Relaxed structures from a DFT study of these cases:
- an As dangling bond (backed by one As, one Ga and one In) with added OH near the interface of Al2O3 on As-terminated In0.5Ga0.5As(001)
- an As dangling bond (backed by one As, one Ga and one In) near the interface of Al2O3 on As-terminated In0.5Ga0.5As(001)

They can include metastable forms and reference structures, such as a clean host or a free molecule. Learned potentials proposed many of the starting structures, and made any amorphous part.

A periodic cell (Al58As56Ga24H4In24O82, charge -1, net moment 1 μB), relaxed in r2SCAN:
248
Lattice="11.849 0 0 0 11.7451 0 -0.5169 -0.4714 31.2563" pbc="T T T"
As 0.926 0.762 0.227
As 7.931 2.084 0.234
As 4.131 4.721 0.215
As 8.103 7.741 0.259
As 10.634 4.849 0.402
H 5.236 5.747 0.413
As 0.657 6.511 0.487
As 3.457 9.374 0.65
As 9.58 9.707 0.645
In 11.787 2.773 1.568
In 5.78 8.727 1.561
Ga 2.638 11.491 1.611
Ga 8.503 0.019 1.742
In 5.71 2.957 1.68
Ga 2.606 5.728 1.901
Ga 8.992 5.952 1.865
In 11.679 8.62 1.88
As 4.093 1.325 3.02
As 10.062 1.403 3.111
As 7.371 4.431 3.118
As 4.162 7.205 3.189
As 7.231 10.192 3.214
As 1.398 4.134 3.305
As 1.374 10.15 3.304
As 10.12 7.303 3.518
Ga 8.669 2.847 4.583
In 5.634 -0.066 4.651
Ga 2.828 2.741 4.681
In 5.694 5.731 4.696
Ga 2.783 8.657 4.681
In 11.566 11.637 4.67
In 11.698 5.662 4.788
Ga 8.629 8.769 4.769
As 1.397 1.313 6.132
As 7.297 1.383 6.088
As 4.146 4.221 6.169
As 9.997 4.246 6.167
As 1.427 7.208 6.178
As 7.259 7.247 6.166
As 4.098 10.169 6.151
As 10.012 10.202 6.203
Ga 8.643 -0.069 7.606
In 11.65 2.794 7.609
Ga 2.769 5.718 7.606
Ga 8.643 5.771 7.609
In 11.631 8.683 7.626
Ga 2.73 11.604 7.635
In 5.736 2.789 7.659
In 5.684 8.715 7.656
As 4.109 1.324 9.108
As 10.032 1.347 9.073
As 1.383 4.291 9.071
As 7.294 4.316 9.105
As 4.094 7.191 9.079
As 10.002 7.229 9.088
As 1.365 10.155 9.111
As 7.301 10.203 9.084
Ga 2.744 2.826 10.544
Ga 8.692 2.838 10.519
In 11.602 5.74 10.539
Ga 2.713 8.63 10.546
In 5.725 -0.114 10.607
In 11.62 -0.102 10.581
In 5.662 5.752 10.598
Ga 8.641 8.727 10.567
As 1.347 1.427 12.017
As 7.337 1.425 12.017
As 10.049 4.24 12.021
As 1.317 7.193 12.028
As 7.249 7.254 12.027
As 4.128 10.071 11.964
As 10.03 10.178 12.048
As 4.085 4.255 12.075
Ga 2.755 -0.147 13.3
Ga 8.628 5.722 13.385
Ga 8.725 -0.004 13.487
Ga 2.63 5.684 13.512
In 11.594 8.676 13.541
In 5.758 2.841 13.569
In -0.2 2.875 13.625
In 5.639 8.654 13.603
As 4.098 1.248 14.792
As 1.384 10.274 14.799
As 9.921 7.125 14.884
As 7.294 10.317 14.858
As 7.323 4.41 15.027
As 3.902 7.156 14.972
As 10.076 1.409 15.123
As 1.332 4.325 15.201
Ga 8.53 8.702 16.205
In 5.553 -0.185 16.433
Ga 2.759 2.555 16.411
Ga 2.614 8.825 16.387
In -0.014 -0.021 16.543
Ga 8.696 2.975 16.531
In 5.498 5.696 16.474
In 11.556 5.979 16.624
As 10.59 9.562 17.427
As 6.492 7.934 17.535
H 8.424 0.316 17.745
As 4.605 3.499 17.695
As 2.165 0.598 17.821
As 7.317 1.355 17.791
As 0.613 8.11 17.877
As 4.582 9.581 17.876
As 10.038 4.487 18.251
Al 3.112 4.696 18.996
O 2.598 6.429 19.031
H 3.196 7.183 18.964
O 1.49 4.43 19.739
O 9.673 11.364 19.743
Al -0.075 3.627 19.845
O -0.019 1.846 19.937
O 6.938 5.9 19.85
Al 6.949 7.825 19.928
Al 8.695 5.698 19.979
O 4.64 0.417 20.242
Al 1.574 0.996 20.163
Al 7.438 1.734 20.24
O 6.949 9.602 20.176
O 8.832 7.49 20.385
Al 10.405 0.959 20.496
O 9.143 2.26 20.499
Al 8.354 10.625 20.532
O 3.964 5.04 20.607
Al 5.655 10.841 20.632
Al 4.437 2.027 20.726
O 6.087 2.821 20.69
O 2.664 2.218 20.929
Al 5.543 5.717 20.921
Al 2.17 5.875 20.906
O 7.179 0.138 20.985
O 5.506 7.498 21.121
O 1.071 -0.239 21.272
O 0.419 6.366 21.546
O 2.695 7.505 21.516
O 11.182 3.793 21.563
O 8.801 4.938 21.604
Al 9.869 8.216 21.692
O -0.299 8.829 21.909
O 9.134 9.835 21.912
Al 9.366 3.278 21.978
O 4.743 10.048 22.012
Al 4.196 8.302 22.052
O 10.489 0.706 22.292
O 2.03 4.743 22.414
O 6.313 5.121 22.446
Al 1.117 7.785 22.424
Al 0.635 10.332 22.416
O 4.452 2.684 22.525
Al 2.671 3.118 22.545
Al 6.18 3.321 22.454
O 7.794 2.524 22.601
Al 0.254 4.944 22.565
Al 7.975 5.862 22.933
O 9.288 7.147 23.008
O 1.915 9.363 23.105
Al 9.736 10.851 23.23
Al 11.414 1.825 23.338
O 1.217 2.455 23.327
Al 4.793 10.981 23.585
O 10.084 2.955 23.657
O 5.888 0.738 23.76
O 4.153 7.726 23.764
O 11.402 10.717 23.854
O 8.463 0.013 24.016
Al 7.471 1.484 24.006
O 3.526 0.514 24.11
O 1.276 7.212 24.121
O 6.17 3.13 24.326
O -0.374 5.119 24.265
O 7.117 7.022 24.281
Al 4.618 1.964 24.398
O 8.357 4.832 24.39
O 6.131 9.991 24.374
O 3.228 3.286 24.638
Al 8.815 7.703 24.646
Al 2.599 8.527 24.583
O 9.049 9.425 24.559
Al 5.425 7.17 24.825
Al 9.997 4.257 24.864
O 3.767 9.969 24.864
O -0.033 1.414 25.036
Al 7.708 10.443 24.965
Al 6.717 4.628 25.096
Al 1.554 2.43 25.178
O 5.148 5.462 25.282
Al 0.871 5.946 25.333
Al -0.119 -0.277 25.413
Al 3.015 -0.289 25.666
O 7.918 1.653 25.806
Al 3.638 4.591 25.8
O 2.545 5.901 25.971
O 9.584 6.951 25.976
Al 5.308 9.849 25.993
O 1.359 10.746 25.964
O 0.996 3.758 26.206
O 2.445 1.313 26.278
O 4.942 1.968 26.252
O 5.342 8.092 26.347
O 2.247 8.437 26.341
O 9.894 3.44 26.431
O 10.323 0.017 26.492
Al 9.547 1.652 26.586
O 7.097 10.272 26.605
Al 6.564 2.325 26.734
O 6.847 4.086 26.75
O 0.334 6.648 26.906
O 4.406 11.113 26.889
Al 10.644 7.511 27.219
O 11.162 9.219 27.271
Al 1.15 9.549 27.352
Al 3.512 2.027 27.515
O 3.515 3.845 27.463
Al 2.175 6.976 27.472
Al 1.123 3.665 27.959
Al 10.62 10.791 27.99
Al 5.226 7.618 28.075
Al 9.708 3.705 28.27
Al 6.773 4.83 28.344
O 3.853 6.53 28.286
Al 7.673 10.029 28.267
O 9.385 1.932 28.361
O 6.898 2.016 28.409
O 6.604 6.564 28.432
O 8.365 8.475 28.41
O 0.454 11.108 28.398
O 1.837 2.127 28.603
Al 4.745 11.218 28.65
O 11.365 4.106 28.667
O 1.704 5.279 28.717
O 1.776 8.43 28.675
O 9.046 11.112 28.723
O 8.484 4.905 28.754
O 10.354 6.762 28.825
O 4.708 9.158 28.807
O 4.444 1.337 28.902
Al 3.63 4.884 28.978
O 6.538 11.183 29.027
Al 8.448 6.855 29.079
Al 8.009 0.816 29.192
O 5.436 4.092 29.222
O 2.967 11.034 29.19
Al 1.543 0.46 29.339
Al -0.068 5.734 29.326
Al 3.058 9.272 29.593
Al 5.675 2.345 29.682
H 9.481 9.442 30.471

A periodic cell (Al58As56Ga24H4In24O82), relaxed in r2SCAN:
248
Lattice="11.849 0 0 0 11.7451 0 -0.5169 -0.4714 31.2563" pbc="T T T"
As 0.923 0.753 0.235
As 7.934 2.083 0.247
As 4.132 4.715 0.222
As 8.107 7.74 0.266
As 10.64 4.849 0.406
H 5.236 5.743 0.415
As 0.662 6.511 0.49
As 9.586 9.705 0.646
As 3.464 9.373 0.656
In 11.794 2.772 1.566
In 5.791 8.728 1.556
Ga 2.645 11.49 1.611
Ga 8.51 0.016 1.743
In 5.714 2.955 1.683
Ga 2.61 5.727 1.904
Ga 8.997 5.95 1.867
In 11.687 8.62 1.878
As 4.1 1.322 3.021
As 10.071 1.401 3.111
As 7.378 4.428 3.118
As 4.171 7.205 3.185
As 7.241 10.187 3.215
As 1.404 4.13 3.305
As 1.383 10.147 3.304
As 10.129 7.302 3.517
In 5.644 -0.068 4.643
Ga 8.678 2.843 4.576
Ga 2.838 2.738 4.675
In 5.704 5.732 4.687
Ga 2.794 8.654 4.673
In 11.576 11.635 4.662
In 11.706 5.659 4.779
Ga 8.64 8.766 4.764
As 1.41 1.308 6.127
As 7.31 1.377 6.083
As 4.11 10.167 6.146
As 4.157 4.219 6.163
As 10.007 4.243 6.162
As 1.439 7.202 6.169
As 7.272 7.241 6.162
As 10.027 10.198 6.198
Ga 8.66 -0.073 7.592
In 5.75 2.788 7.643
In 11.663 2.791 7.592
Ga 2.78 5.715 7.59
Ga 8.654 5.765 7.597
In 5.698 8.713 7.639
In 11.648 8.677 7.61
Ga 2.746 11.602 7.623
As 4.126 1.323 9.099
As 10.046 1.345 9.063
As 1.397 4.284 9.06
As 7.309 4.307 9.1
As 4.107 7.188 9.063
As 10.021 7.222 9.077
As 1.384 10.147 9.1
As 7.32 10.197 9.071
Ga 2.761 2.824 10.523
Ga 8.707 2.83 10.506
In 11.612 5.725 10.521
Ga 2.739 8.63 10.525
Ga 8.66 8.719 10.54
In 5.754 -0.109 10.582
In 11.639 -0.106 10.552
In 5.671 5.747 10.571
As 4.165 10.072 11.943
As 1.366 1.418 11.997
As 7.36 1.418 12.018
As 10.064 4.226 12.017
As 1.334 7.186 12.003
As 7.27 7.24 11.999
As 10.048 10.177 12.027
As 4.099 4.253 12.062
Ga 2.797 -0.14 13.259
Ga 8.631 5.707 13.361
Ga 8.756 -0.014 13.474
In 5.775 2.844 13.549
Ga 2.634 5.68 13.477
In 11.613 8.668 13.494
In -0.19 2.843 13.607
In 5.697 8.666 13.565
As 4.123 1.25 14.778
As 9.926 7.118 14.846
As 1.393 10.303 14.752
As 3.953 7.142 14.919
As 7.343 10.317 14.873
As 7.339 4.401 15.022
As 10.091 1.389 15.146
As 1.353 4.295 15.176
Ga 8.514 8.648 16.218
Ga 2.845 8.949 16.227
In 5.615 -0.138 16.416
Ga 2.794 2.55 16.403
Ga 8.68 2.95 16.534
In 5.516 5.691 16.462
In 0.06 0.02 16.561
In 11.456 5.806 16.555
As 0.59 8.125 17.385
As 10.661 9.55 17.433
As 6.492 7.931 17.541
As 4.586 3.544 17.706
H 8.421 0.334 17.796
As 2.221 0.6 17.849
As 7.315 1.372 17.849
As 4.618 9.617 17.839
As 10.009 4.449 18.285
Al 3.067 4.757 18.973
O 2.476 6.477 19.032
H 3.058 7.242 18.963
O 1.476 4.424 19.74
O 9.683 11.347 19.74
O -0.018 1.834 19.937
Al -0.076 3.614 19.864
O 6.923 5.923 19.85
Al 6.938 7.845 19.946
Al 8.676 5.714 19.994
Al 1.572 0.989 20.185
O 6.935 9.627 20.175
O 4.655 0.416 20.257
Al 7.437 1.761 20.326
O 8.825 7.505 20.388
Al 10.409 0.945 20.507
O 9.158 2.261 20.503
Al 8.358 10.631 20.545
O 3.935 5.103 20.573
O 6.057 2.84 20.692
Al 5.677 10.867 20.705
Al 4.423 2.021 20.752
Al 5.522 5.741 20.918
Al 2.154 5.884 20.924
O 7.199 0.146 21.03
O 2.653 2.209 20.952
O 5.495 7.522 21.124
O 1.062 -0.259 21.271
O 2.681 7.517 21.525
O 11.173 3.799 21.57
O 8.783 4.944 21.608
O 0.408 6.369 21.556
Al 9.861 8.217 21.71
O -0.307 8.829 21.917
O 9.126 9.834 21.922
Al 9.364 3.287 21.982
O 4.737 10.055 22.037
Al 4.182 8.309 22.073
O 10.485 0.699 22.299
O 2.022 4.74 22.415
O 6.291 5.137 22.438
Al 1.106 7.785 22.449
Al 0.624 10.331 22.437
O 4.438 2.694 22.534
Al 6.158 3.341 22.46
O 7.769 2.513 22.561
Al 2.656 3.115 22.575
Al 0.246 4.946 22.579
Al 7.955 5.87 22.946
O 9.276 7.148 23.015
O 1.901 9.36 23.128
O 1.192 2.456 23.341
Al 9.72 10.838 23.256
Al 11.391 1.819 23.36
Al 4.779 10.982 23.614
O 10.056 2.951 23.661
O 5.874 0.742 23.756
O 4.144 7.724 23.776
O 11.392 10.721 23.869
O 8.449 0.021 24.019
Al 7.456 1.493 24.004
O 3.514 0.514 24.122
O 1.267 7.197 24.136
O 6.173 3.13 24.32
O -0.388 5.112 24.272
O 7.107 7.033 24.28
Al 4.609 1.963 24.41
O 8.341 4.83 24.393
O 6.122 10.001 24.393
O 3.215 3.288 24.638
Al 2.588 8.52 24.604
O 9.036 9.435 24.562
Al 8.803 7.711 24.655
Al 5.417 7.167 24.837
Al 9.981 4.257 24.874
O 3.756 9.967 24.88
Al 7.697 10.456 24.985
O -0.053 1.417 25.058
Al 6.711 4.617 25.117
Al 1.538 2.433 25.192
O 5.145 5.455 25.287
Al -0.131 -0.278 25.433
Al 0.865 5.923 25.355
Al 3.003 -0.289 25.682
O 7.904 1.653 25.809
Al 3.632 4.59 25.811
O 2.546 5.905 25.981
O 9.577 6.953 25.978
Al 5.3 9.847 26.013
O 1.349 10.747 25.978
O 0.99 3.776 26.208
O 2.435 1.319 26.285
O 4.935 1.975 26.255
O 9.882 3.437 26.436
O 5.335 8.088 26.356
O 2.235 8.436 26.357
O 10.303 0.009 26.501
Al 9.533 1.649 26.596
O 7.09 10.272 26.622
Al 6.556 2.314 26.753
O 6.841 4.075 26.765
O 0.326 6.64 26.918
O 4.4 11.121 26.898
Al 10.637 7.508 27.226
O 11.152 9.216 27.278
Al 1.139 9.548 27.368
Al 3.501 2.027 27.528
O 3.505 3.844 27.47
Al 2.167 6.974 27.488
Al 1.118 3.669 27.967
Al 10.606 10.786 28.003
Al 5.221 7.615 28.087
Al 9.701 3.702 28.28
O 3.847 6.529 28.298
Al 7.662 10.026 28.286
O 9.376 1.93 28.369
O 6.889 2.008 28.425
Al 6.767 4.826 28.358
O 6.598 6.56 28.441
O 8.356 8.472 28.417
O 0.44 11.108 28.405
O 1.826 2.127 28.607
O 11.359 4.106 28.669
O 1.699 5.279 28.725
O 1.765 8.427 28.689
O 9.037 11.109 28.74
Al 4.736 11.218 28.662
O 8.478 4.902 28.764
O 10.344 6.76 28.832
O 4.7 9.159 28.809
O 4.435 1.336 28.911
Al 3.624 4.883 28.989
O 6.528 11.18 29.044
Al 8.442 6.853 29.087
Al 8.002 0.812 29.209
O 5.428 4.087 29.23
O 2.955 11.032 29.193
Al 1.532 0.459 29.346
Al -0.076 5.734 29.331
Al 3.05 9.269 29.6
Al 5.665 2.342 29.696
H 9.487 9.434 30.472

A periodic cell (Al58As56Ga24H4In24O82), relaxed in r2SCAN:
248
Lattice="11.849 0 0 0 11.7451 0 -0.5169 -0.4714 31.2563" pbc="T T T"
As 0.942 0.739 0.232
As 7.95 2.082 0.242
As 4.138 4.697 0.2
As 8.124 7.731 0.259
As 10.647 4.815 0.393
H 5.245 5.72 0.404
As 0.666 6.485 0.485
As 3.482 9.351 0.636
As 9.608 9.693 0.641
In 11.806 2.748 1.572
In 5.803 8.71 1.558
Ga 2.659 11.461 1.609
Ga 8.53 -0.002 1.744
In 5.727 2.929 1.685
Ga 2.623 5.699 1.898
Ga 9.011 5.923 1.857
In 11.699 8.593 1.882
As 4.117 1.29 3.019
As 10.091 1.371 3.116
As 7.393 4.402 3.117
As 4.191 7.173 3.179
As 7.266 10.159 3.214
As 1.426 4.101 3.303
As 1.402 10.115 3.305
As 10.144 7.267 3.514
Ga 8.695 2.812 4.581
In 5.667 11.645 4.645
Ga 2.856 2.704 4.679
In 5.718 5.7 4.696
Ga 2.816 8.618 4.675
In 11.593 11.596 4.673
In 11.725 5.626 4.78
Ga 8.662 8.73 4.772
As 1.434 1.267 6.131
As 7.335 1.337 6.087
As 4.14 10.126 6.144
As 4.181 4.176 6.171
As 10.033 4.204 6.163
As 1.468 7.158 6.17
As 7.297 7.202 6.168
As 10.052 10.153 6.212
Ga 8.68 -0.115 7.607
In 11.685 2.748 7.599
Ga 2.802 5.668 7.606
Ga 8.683 5.721 7.606
In 11.681 8.624 7.622
Ga 2.774 11.554 7.627
In 5.776 2.741 7.656
In 5.728 8.675 7.65
As 4.16 1.262 9.108
As 10.073 1.301 9.072
As 1.421 4.228 9.076
As 7.344 4.256 9.106
As 4.141 7.142 9.068
As 10.059 7.165 9.091
As 1.428 10.089 9.105
As 7.345 10.152 9.094
Ga 2.79 2.756 10.534
Ga 8.734 2.78 10.529
Ga 2.786 8.578 10.548
In 11.666 11.573 10.541
In 5.707 5.699 10.574
In 11.633 5.656 10.553
Ga 8.706 8.671 10.552
In 5.767 11.574 10.622
As 1.402 1.323 11.996
As 7.387 1.364 12.036
As 1.381 7.122 12.005
As 7.316 7.186 11.997
As 4.202 9.996 12.009
As 10.089 10.131 12.037
As 4.137 4.193 12.053
As 10.09 4.155 12.064
Ga 2.808 11.528 13.314
Ga 8.649 5.66 13.393
Ga 8.787 -0.062 13.498
Ga 2.689 5.619 13.478
In -0.176 8.617 13.486
In -0.154 2.716 13.612
In 5.803 2.8 13.561
In 5.795 8.599 13.614
As 4.15 1.197 14.79
As 9.947 7.129 14.834
As 1.434 10.182 14.838
As 4.051 7.045 14.925
As 7.464 10.227 14.921
As 1.41 4.183 15.128
As 7.327 4.375 15.06
As 10.152 1.274 15.186
Ga 2.954 8.827 16.236
In 5.667 -0.225 16.366
Ga 2.797 2.457 16.424
In 11.5 5.737 16.364
Ga 8.806 8.712 16.377
Ga 8.715 2.897 16.476
In 5.53 5.658 16.608
In -0.048 11.44 16.675
As 0.857 7.887 17.443
As 6.595 7.936 17.519
H 8.44 0.309 17.765
As 2.158 0.523 17.822
As 7.331 1.343 17.786
As 4.555 3.456 17.776
As 4.694 9.58 17.849
As 10.752 9.338 17.999
As 9.978 4.516 18.223
H 1.009 6.089 18.817
O 1.421 6.937 19.043
Al 2.983 3.945 19.443
O 9.615 -0.291 19.736
O 1.334 4.538 19.695
Al -0.224 3.67 19.847
O 6.855 5.913 19.823
Al 6.908 7.857 19.921
O -0.02 1.901 19.95
Al 8.612 5.72 19.962
Al 1.58 1.044 20.106
Al 7.463 1.75 20.217
O 6.928 9.632 20.186
O 4.546 0.367 20.309
O 3.769 5.257 20.435
O 8.764 7.493 20.401
Al 10.391 1.008 20.506
O 9.145 2.318 20.515
Al 8.333 10.659 20.536
O 2.744 2.497 20.649
O 6.098 2.811 20.695
Al 5.643 10.845 20.667
Al 4.5 1.982 20.75
Al 5.424 5.782 20.849
Al 2.028 6.042 20.794
O 7.148 0.173 20.984
O 5.441 7.546 21.09
O 1.174 -0.102 21.338
O 2.621 7.595 21.468
O 11.13 3.859 21.574
O 8.724 4.961 21.585
O 0.315 6.454 21.58
Al 9.87 8.239 21.657
O -0.307 8.931 21.885
O 9.123 9.858 21.895
Al 9.332 3.33 22.005
Al 4.138 8.342 22.037
O 4.731 10.062 22.034
O 10.512 0.728 22.279
O 1.994 4.846 22.34
Al 6.173 3.363 22.446
O 6.214 5.161 22.378
Al 1.072 7.868 22.437
Al 0.652 10.423 22.417
O 4.406 2.705 22.478
O 7.782 2.562 22.619
Al 0.215 5.013 22.567
Al 2.704 3.296 22.679
Al 7.915 5.917 22.901
O 9.286 7.168 22.982
O 1.909 9.423 23.109
Al 9.733 10.835 23.241
Al 11.424 1.871 23.308
O 1.232 2.523 23.274
Al 4.782 11.005 23.592
O 5.878 0.776 23.732
O 10.081 2.986 23.663
O 4.114 7.75 23.743
O 11.401 10.745 23.857
O 8.464 0.031 24.006
Al 7.469 1.493 23.998
O 3.524 0.548 24.11
O 1.242 7.276 24.119
O 7.094 7.075 24.224
O 6.115 3.183 24.295
O -0.392 5.158 24.271
Al 4.623 1.983 24.408
O 8.317 4.868 24.36
O 6.128 10.035 24.378
O 9.049 9.448 24.54
O 3.221 3.36 24.585
Al 8.814 7.722 24.618
Al 2.584 8.572 24.587
Al 5.407 7.21 24.796
Al 9.967 4.301 24.866
O 3.764 10.001 24.867
O 0.009 1.432 24.982
Al 7.709 10.463 24.968
Al 6.693 4.646 25.101
Al 1.54 2.454 25.17
O 5.138 5.504 25.277
Al 0.84 6.015 25.33
Al -0.114 -0.241 25.408
Al 3.015 -0.256 25.671
O 7.889 1.68 25.796
Al 3.627 4.643 25.805
O 2.516 5.937 25.951
O 9.576 6.974 25.957
Al 5.309 9.879 25.999
O 1.362 10.783 25.967
O 4.933 2.012 26.242
O 0.992 3.77 26.2
O 2.456 1.361 26.259
O 5.337 8.118 26.325
O 2.239 8.469 26.341
O 9.867 3.472 26.426
O 10.331 0.078 26.482
Al 9.514 1.689 26.592
O 7.103 10.287 26.604
O 6.836 4.105 26.747
Al 6.55 2.344 26.755
O 0.314 6.694 26.904
O 4.413 11.157 26.883
Al 10.615 7.551 27.222
O 11.149 9.26 27.258
O 3.508 3.877 27.448
Al 1.141 9.58 27.355
Al 3.5 2.059 27.525
Al 2.158 7.005 27.474
Al 1.116 3.688 27.953
Al 10.619 10.834 27.982
Al 5.218 7.641 28.055
Al 9.699 3.732 28.282
Al 6.766 4.861 28.34
O 3.845 6.552 28.265
Al 7.679 10.043 28.268
O 6.887 2.035 28.422
O 9.369 1.961 28.361
O 6.598 6.595 28.419
O 8.384 8.49 28.391
O 0.453 11.141 28.39
O 1.837 2.149 28.596
Al 4.745 11.243 28.649
O 11.361 4.129 28.655
O 1.697 5.309 28.701
O 1.767 8.458 28.674
O 9.044 11.139 28.711
O 8.475 4.932 28.751
O 10.349 6.782 28.824
O 4.704 9.183 28.78
O 4.443 1.363 28.898
Al 3.624 4.911 28.975
O 6.538 11.197 29.023
Al 8.446 6.877 29.086
Al 7.997 0.83 29.203
O 5.429 4.118 29.209
O 2.969 11.054 29.185
Al 1.546 0.479 29.346
Al -0.073 5.755 29.325
Al 3.06 9.289 29.587
Al 5.663 2.375 29.699
H 9.515 9.425 30.468

A periodic cell (Al58As56Ga24H4In24O82), relaxed in r2SCAN:
248
Lattice="11.849 0 0 0 11.7451 0 -0.5169 -0.4714 31.2563" pbc="T T T"
As 0.938 0.726 0.226
As 4.131 4.682 0.192
As 7.957 2.085 0.251
As 8.115 7.715 0.255
As 10.62 4.772 0.381
H 5.235 5.7 0.433
As 0.636 6.446 0.475
As 3.47 9.329 0.634
As 9.596 9.674 0.648
In 11.783 2.716 1.574
In 5.787 8.684 1.557
Ga 2.638 11.432 1.612
Ga 8.515 -0.026 1.742
In 5.708 2.898 1.677
Ga 8.991 5.887 1.846
Ga 2.598 5.665 1.885
In 11.68 8.55 1.88
As 4.098 1.256 3.017
As 10.071 1.335 3.121
As 7.369 4.367 3.116
As 4.166 7.136 3.17
As 7.25 10.128 3.213
As 1.405 4.068 3.299
As 1.378 10.075 3.302
As 10.12 7.227 3.511
Ga 8.666 2.771 4.578
In 5.639 11.601 4.641
Ga 2.829 2.661 4.674
In 5.685 5.656 4.69
Ga 2.79 8.571 4.668
In 11.562 11.545 4.671
In 11.696 5.582 4.777
Ga 8.633 8.684 4.768
As 1.407 1.216 6.123
As 7.308 1.288 6.086
As 4.113 10.073 6.138
As 4.153 4.127 6.17
As 10.006 4.156 6.16
As 1.443 7.106 6.169
As 7.268 7.152 6.163
As 10.021 10.102 6.214
In 11.649 2.686 7.591
Ga 2.768 5.607 7.607
Ga 8.649 5.666 7.6
In 5.696 8.618 7.645
In 11.65 8.567 7.615
Ga 2.741 11.494 7.615
Ga 8.644 11.574 7.609
In 5.742 2.683 7.653
As 4.128 1.191 9.097
As 10.039 1.242 9.073
As 1.388 4.153 9.074
As 7.315 4.195 9.101
As 4.11 7.084 9.065
As 10.032 7.101 9.081
As 1.391 10.035 9.1
As 7.309 10.09 9.096
Ga 2.748 2.662 10.525
Ga 8.695 2.714 10.531
In 11.589 5.573 10.544
Ga 2.745 8.517 10.535
Ga 8.684 8.608 10.54
In 11.625 11.508 10.545
In 5.67 5.628 10.565
In 5.725 11.507 10.626
As 1.354 1.247 12.017
As 7.352 1.29 12.037
As 4.101 4.098 12.021
As 1.337 7.05 11.981
As 7.311 7.098 11.974
As 4.141 9.937 12.011
As 10.053 10.061 12.04
As 10.057 4.077 12.072
Ga 2.638 5.519 13.416
Ga 8.625 5.576 13.411
Ga 2.734 11.443 13.352
Ga 8.763 -0.122 13.506
In 5.795 8.535 13.542
In 11.614 8.509 13.474
In -0.205 2.638 13.644
In 5.758 2.723 13.554
As 4.089 1.137 14.793
As 4.105 6.869 14.818
As 9.921 7.042 14.854
As 1.356 10.039 14.886
As 7.391 10.174 14.897
As 1.388 4.125 15.126
As 7.298 4.269 15.054
As 10.131 1.164 15.216
Ga 3.167 8.792 15.896
Ga 8.674 8.619 16.325
Ga 2.741 2.374 16.449
In 11.523 5.682 16.394
In 5.611 11.476 16.37
Ga 8.679 2.797 16.492
In 5.532 5.55 16.629
In -0.136 11.255 16.778
As 6.51 7.861 17.507
As 4.585 9.46 17.741
H 8.356 0.203 17.754
As 2.086 0.441 17.839
As 7.274 1.263 17.805
As 4.497 3.387 17.803
As 10.334 9.327 18.102
As 9.855 4.44 18.192
As -0.292 7.176 18.546
O 1.609 7.252 19.185
H 1.97 8.145 19.254
Al 2.951 4.025 19.445
O 9.642 -0.125 19.704
O 1.324 4.669 19.672
Al -0.23 3.796 19.829
O 6.821 5.935 19.804
Al 8.575 5.734 19.947
Al 6.9 7.904 19.916
O 0.003 2.019 19.952
Al 1.566 1.111 20.101
O 6.926 9.7 20.116
Al 7.498 1.769 20.233
O 4.627 0.408 20.3
O 3.768 5.33 20.406
O 8.697 7.512 20.422
Al 8.408 10.681 20.425
Al 10.416 1.133 20.514
O 9.147 2.406 20.527
O 2.744 2.54 20.61
Al 4.516 2.041 20.686
O 6.133 2.841 20.687
Al 2.012 6.134 20.749
Al 5.734 10.927 20.75
Al 5.414 5.836 20.854
O 7.243 0.193 21.024
O 5.459 7.605 21.099
O 1.175 -0.042 21.332
O 2.659 7.655 21.517
O 11.127 3.958 21.564
O 8.707 5.014 21.582
O 0.346 6.526 21.618
Al 9.895 8.269 21.615
O 9.165 9.905 21.828
O -0.273 8.982 21.866
Al 9.339 3.404 22.014
Al 4.176 8.396 22.07
O 4.773 10.117 22.058
O 10.526 0.805 22.276
O 2.012 4.891 22.327
O 4.41 2.755 22.443
Al 6.179 3.409 22.433
O 6.207 5.212 22.379
Al 0.665 10.479 22.412
Al 1.1 7.928 22.47
O 7.797 2.624 22.635
Al 0.242 5.068 22.573
Al 2.718 3.347 22.676
Al 7.918 5.982 22.891
O 9.318 7.214 22.966
O 1.921 9.492 23.133
Al 9.737 10.89 23.192
Al 11.436 1.927 23.32
O 1.246 2.572 23.28
Al 4.798 11.06 23.613
O 5.889 0.829 23.717
O 10.104 3.055 23.664
O 4.141 7.808 23.771
O 11.4 10.803 23.836
O 8.483 0.079 23.994
Al 7.484 1.534 23.988
O 3.537 0.598 24.121
O 7.117 7.147 24.206
O 1.263 7.345 24.151
O 6.109 3.232 24.287
O -0.365 5.213 24.283
Al 4.636 2.033 24.404
O 8.326 4.929 24.36
O 6.149 10.099 24.394
O 9.068 9.498 24.504
O 3.241 3.405 24.586
Al 8.846 7.773 24.595
Al 2.606 8.633 24.606
Al 5.439 7.262 24.81
Al 9.981 4.366 24.869
O 3.787 10.053 24.882
O 0.02 1.476 24.989
Al 7.741 10.512 24.966
Al 6.706 4.678 25.098
Al 1.557 2.495 25.174
O 5.163 5.557 25.289
Al 0.859 6.07 25.342
Al -0.109 -0.205 25.394
Al 3.027 -0.212 25.68
O 7.903 1.72 25.789
Al 3.648 4.688 25.807
O 9.603 7.03 25.943
O 2.534 5.979 25.963
Al 5.338 9.931 26.012
O 1.37 10.819 25.956
O 4.951 2.044 26.241
O 1.013 3.804 26.211
O 2.468 1.401 26.269
O 5.368 8.171 26.339
O 9.879 3.52 26.423
O 2.271 8.517 26.361
O 10.343 0.115 26.479
Al 9.533 1.733 26.581
O 7.141 10.335 26.607
O 6.848 4.135 26.745
Al 6.567 2.375 26.757
O 0.333 6.737 26.925
O 4.428 11.197 26.898
Al 10.627 7.598 27.224
O 11.165 9.304 27.264
O 3.535 3.915 27.449
Al 1.157 9.623 27.359
Al 3.523 2.097 27.527
Al 2.182 7.049 27.485
Al 1.135 3.719 27.96
Al 10.642 10.883 27.983
Al 5.238 7.682 28.064
Al 9.716 3.767 28.282
Al 6.78 4.894 28.336
O 3.865 6.592 28.276
Al 7.705 10.08 28.272
O 9.387 1.995 28.353
O 6.906 2.073 28.427
O 6.615 6.627 28.413
O 8.397 8.523 28.398
O 0.48 11.185 28.383
O 1.859 2.186 28.611
O -0.471 4.168 28.652
O 8.49 4.968 28.744
O 1.72 5.343 28.705
O 1.777 8.498 28.684
O 9.07 11.173 28.723
Al 4.763 11.278 28.662
O 10.359 6.819 28.821
O 4.721 9.22 28.797
O 4.462 1.4 28.903
Al 3.643 4.945 28.977
O 6.559 11.231 29.024
Al 8.457 6.905 29.082
Al 8.017 0.864 29.203
O 5.449 4.157 29.218
O 2.991 11.09 29.21
Al -0.051 5.8 29.299
Al 1.567 0.514 29.356
Al 3.075 9.322 29.597
Al 5.68 2.412 29.705
H 9.504 9.414 30.476
